Relaxed structures: P3121 AlAsO4(01-12) on P3121 GaPO4(10-12)

1 cell of AlAsO4(01-12) on 1 of GaPO4(10-12), with [2-1-10] along [1-210]; the film is strained by −1.8% and −2.3% in the plane and +1.6% along its normal. The learned potential PET-MAD placed the film on the substrate, for up to three pairs of terminations. DFT then relaxed up to 6 Å on each side of the interface, with the rest of the substrate held and the rest of the film rigid, and the same atoms of each slab alone.

The interface (18 Al, 18 As, 18 Ga, 144 O and 18 P atoms), relaxed in r2SCAN+rVV10:
216
Lattice="4.8423 0 0 0 13.858 0 0 0 56" pbc="T T F"
O 4.545 3.395 7.613
O 3.987 0.604 8.739
O 1.042 12.638 8.723
P 3.883 3.861 8.828
O 4.039 5.474 8.936
O 2.362 3.64 9.012
O 3.94 10.271 9.277
P 0.245 13.81 9.429
Ga 0.553 11.266 9.773
Ga 1.339 2.66 10.117
O 1.285 0.82 10.158
O 4.514 3.381 10.19
Ga 3.363 6.279 10.315
O 3.338 8.084 10.304
P 3.199 9.589 10.429
O 1.724 10.024 10.449
O 4.498 12.77 10.653
O 1.719 5.833 10.956
O 3.863 10.054 11.755
O 1.839 2.99 11.888
O 4.416 5.927 12.182
P 1.1 6.368 12.236
O 1.146 7.889 12.238
Ga 3.556 13.248 12.171
O 3.6 1.192 12.26
O 1.867 12.585 12.438
P 2.663 2.225 12.902
Ga 0.152 9.248 12.95
O 1.787 5.778 13.468
O 3.561 3.264 13.624
Ga 3.517 5.095 13.643
O 1.246 10.503 13.635
P 1.093 12.027 13.648
O 4.468 12.459 13.567
O 1.773 1.484 13.924
O 4.077 8.337 14.221
O 1.656 12.543 14.975
O 4.194 5.538 15.272
P 3.514 8.853 15.548
Ga 1.096 1.927 15.553
O 1.139 3.758 15.572
O 2.047 8.421 15.63
O 3.668 10.377 15.561
O 4.245 1.305 15.78
P 0.236 4.78 16.267
Ga 2.65 11.709 16.267
O 4.245 8.256 16.755
O 2.047 1.139 16.905
P 3.514 0.708 16.986
O 1.139 5.802 16.963
Ga 1.096 7.633 16.982
O 3.668 13.041 16.974
O 4.194 4.022 17.262
O 1.656 10.875 17.56
O 4.077 1.223 18.313
O 1.773 8.076 18.611
Ga 3.517 4.465 18.891
O 3.561 6.296 18.91
P 1.093 11.391 18.887
O 1.246 12.915 18.899
O 4.468 10.96 18.968
O 1.823 3.843 19.118
Ga 0.229 0.389 19.606
P 2.657 7.318 19.606
O 1.823 10.794 20.093
O 4.468 3.677 20.243
O 1.246 1.721 20.312
P 1.093 3.246 20.325
O 3.561 8.34 20.301
Ga 3.517 10.171 20.32
O 1.773 6.56 20.601
O 4.077 13.413 20.898
O 1.656 3.761 21.652
O 4.194 10.614 21.949
P 3.514 0.071 22.225
O 3.668 1.595 22.238
Ga 1.096 7.004 22.229
O 1.139 8.834 22.248
O 2.038 13.564 22.431
O 4.227 6.526 22.532
Ga 2.71 2.979 22.915
P 0.32 9.932 22.913
O 1.311 10.972 23.43
O 4.275 13.298 23.397
O 3.763 4.308 23.552
O 2.036 6.192 23.579
P 3.52 5.816 23.694
Ga 1.11 12.737 23.797
O 4.312 9.305 24.013
O 1.786 2.367 24.385
O 4.036 6.264 25.067
O 1.885 9.145 25.372
Ga 3.586 9.756 25.591
O 1.356 12.678 25.632
P 1.289 3.003 25.692
O 1.533 4.506 25.75
O 3.47 0.024 25.832
O 4.614 2.818 25.8
O 3.53 11.461 26.174
Ga 0.335 5.745 26.385
P 2.684 12.706 26.416
P 1.293 8.525 26.636
Ga 3.649 1.582 26.692
O 1.582 7.031 26.664
O 4.633 8.79 26.748
O 2.007 2.334 26.881
O 2.042 9.159 27.807
O 2.432 12.903 27.935
O 4.739 0.962 27.978
O 4.501 5.658 28.123
O 1.704 4.354 29.243
O 4.168 11.29 29.3
Al 2.291 8.557 29.421
As 0.671 5.652 29.483
As 0 1.374 29.589
Al 3.138 12.682 29.566
O 1.657 6.983 29.704
O 4.05 2.836 29.85
O 3.966 8.627 29.891
O 1.607 1.565 29.999
Al 2.376 3.13 30.262
O 1.498 9.868 30.259
As 4.688 10.086 30.333
O 4.15 0.066 30.351
O 4.588 5.519 30.883
O 2.08 12.476 30.969
O 2.126 3.62 31.914
O 4.338 10.465 31.924
Al 4.766 5.87 32.611
As 2.313 12.809 32.607
O 4.099 1.972 32.746
O 1.7 8.807 32.751
O 1.524 0.378 33.024
O 3.931 7.341 33.101
O 3.891 13.002 33.129
As 3.13 3.258 33.205
O 1.556 6.119 33.183
Al 0.691 10.171 33.175
O 1.694 11.547 33.509
Al 4.738 0.598 33.61
O 4.127 4.55 33.565
As 2.347 7.538 33.611
O 2.169 2.877 34.52
O 4.607 9.818 34.596
O 4.59 0.956 35.331
O 2.187 7.879 35.251
Al 2.367 3.253 36.223
O 4.163 6.206 36.171
As 4.81 10.17 36.23
O 1.749 13.241 36.206
O 1.569 4.767 36.626
O 4.015 11.598 36.598
As 0.728 0.636 36.657
O 4.011 3.535 36.714
Al 3.173 7.568 36.655
O 1.572 10.366 36.682
O 1.742 1.893 37.111
As 4.808 4.963 37.08
O 4.16 8.931 37.142
Al 2.372 11.877 37.09
O 4.59 0.313 37.983
O 2.186 7.254 38.059
O 4.608 5.316 38.713
O 2.169 12.251 38.793
O 1.742 3.643 39.633
Al 4.788 0.689 39.685
As 2.389 7.606 39.692
O 4.17 10.678 39.668
O 3.991 2.203 40.088
Al 0.751 5.004 40.117
O 3.993 7.803 40.144
O 1.594 9.035 40.06
As 3.149 11.93 40.119
O 1.59 0.971 40.176
As 2.387 2.399 40.542
O 1.739 6.367 40.604
Al 4.793 9.313 40.553
O 4.163 13.187 40.574
O 2.169 11.607 41.445
O 4.607 4.69 41.521
O 2.187 2.752 42.175
O 4.59 9.687 42.255
O 4.163 1.079 43.095
O 1.749 8.114 43.13
Al 2.367 11.984 43.147
As 4.81 5.042 43.154
O 3.915 6.416 43.44
O 4.048 12.212 43.503
O 1.554 13.494 43.518
Al 3.064 2.317 43.616
As 0.747 9.366 43.567
O 1.5 5.283 43.776
As 4.788 13.642 43.944
O 1.681 10.681 44.045
O 4.118 3.751 44.195
Al 2.372 6.856 44.176
O 1.916 1.933 44.873
O 4.809 8.859 44.936
O 4.393 0.147 45.531
O 2.259 7.534 45.788
Al 4.284 4.072 46.15
O 4.015 5.736 46.225
O 4.047 10.869 46.211
O 1.688 12.57 46.387
As 1.869 2.286 46.533
O 1.066 3.75 46.634
Al 0.297 9.483 46.582
O 3.453 2.713 46.908
Al 0.293 13.444 47.017
As 3.226 7.002 47.129
As 2.799 11.524 47.1
O 1.188 1.101 47.502
O 4.363 8.218 47.478
O 1.738 10.225 47.491
O 3.819 12.653 47.993
O 2.398 6.464 48.402

The strained slab of P3121 AlAsO4(01-12) alone (18 Al, 18 As and 72 O atoms), relaxed in r2SCAN+rVV10:
108
Lattice="4.8423 0 0 0 13.858 0 0 0 33.6" pbc="T T F"
O 0.054 6.62 6.847
O 4.11 0.276 7.079
O 1.776 4.565 7.667
O 4.257 11.42 7.725
O 1.657 1.71 8.013
As 0.771 5.866 8.067
As 0.034 1.353 8.163
O 4.099 2.824 8.276
O 1.512 9.808 8.378
Al 3.756 12.961 8.404
Al 2.417 3.241 8.542
O 3.932 8.724 8.671
As 4.758 10.172 8.7
O 1.788 6.861 9.082
Al 2.294 8.461 9.149
O 4.596 5.341 9.367
O 4.706 0.224 9.453
O 2.458 12.559 9.541
O 2.169 3.51 10.277
O 4.639 10.702 10.302
Al 4.815 5.836 10.998
O 1.817 8.803 11.029
O 4.285 2.091 11.223
As 2.563 12.835 11.212
O 3.954 7.362 11.431
O 1.765 0.387 11.63
As 3.19 3.294 11.584
Al 0.831 10.261 11.615
O 1.51 6.115 11.819
O 4.111 12.99 11.816
Al 0.082 0.682 12.007
O 4.062 4.655 12.021
As 2.409 7.482 12.05
O 1.965 11.489 12.013
O 2.251 2.954 12.918
O 4.69 9.894 12.994
O 2.269 7.956 13.649
O 4.673 1.033 13.728
Al 2.45 3.33 14.621
O 4.246 6.283 14.569
As 0.051 10.246 14.628
O 1.832 13.318 14.604
O 1.652 4.843 15.024
O 4.098 11.675 14.995
As 0.811 0.712 15.055
O 4.094 3.611 15.112
Al 3.256 7.644 15.053
O 1.655 10.443 15.08
O 1.824 1.969 15.509
As 0.049 5.039 15.478
O 4.242 9.007 15.539
Al 2.455 11.954 15.488
O 4.673 0.39 16.381
O 2.269 7.33 16.456
O 4.691 5.392 17.111
O 2.252 12.327 17.191
O 1.825 3.719 18.031
Al 0.029 0.766 18.083
As 2.472 7.683 18.09
O 4.253 10.754 18.066
O 4.074 2.279 18.486
Al 0.834 5.08 18.515
O 4.076 7.879 18.542
O 1.677 9.111 18.458
As 3.232 12.006 18.517
O 1.673 1.048 18.574
As 2.47 2.475 18.94
O 1.821 6.443 19.002
Al 0.034 9.39 18.95
O 4.246 13.263 18.971
O 2.251 11.684 19.843
O 4.69 4.766 19.919
O 2.269 2.828 20.573
O 4.673 9.763 20.653
O 4.246 1.155 21.493
O 1.832 8.19 21.528
Al 2.45 12.06 21.545
As 0.051 5.119 21.552
O 3.998 6.493 21.838
O 4.131 12.288 21.901
O 1.637 13.57 21.915
Al 3.147 2.394 22.013
As 0.829 9.442 21.965
O 1.583 5.36 22.174
As 0.028 13.718 22.342
O 1.764 10.757 22.443
O 4.2 3.827 22.593
Al 2.455 6.933 22.574
O 1.999 2.009 23.271
O 0.049 8.935 23.334
O 4.476 0.223 23.929
O 2.342 7.611 24.186
Al 4.367 4.148 24.548
O 4.098 5.812 24.623
O 4.13 10.946 24.609
O 1.771 12.646 24.785
As 1.952 2.362 24.931
O 1.149 3.827 25.032
Al 0.38 9.559 24.98
O 3.536 2.789 25.305
Al 0.376 13.521 25.415
As 3.309 7.078 25.527
As 2.882 11.601 25.498
O 1.271 1.177 25.9
O 4.446 8.294 25.876
O 1.821 10.302 25.889
O 3.902 12.729 26.391
O 2.481 6.54 26.8
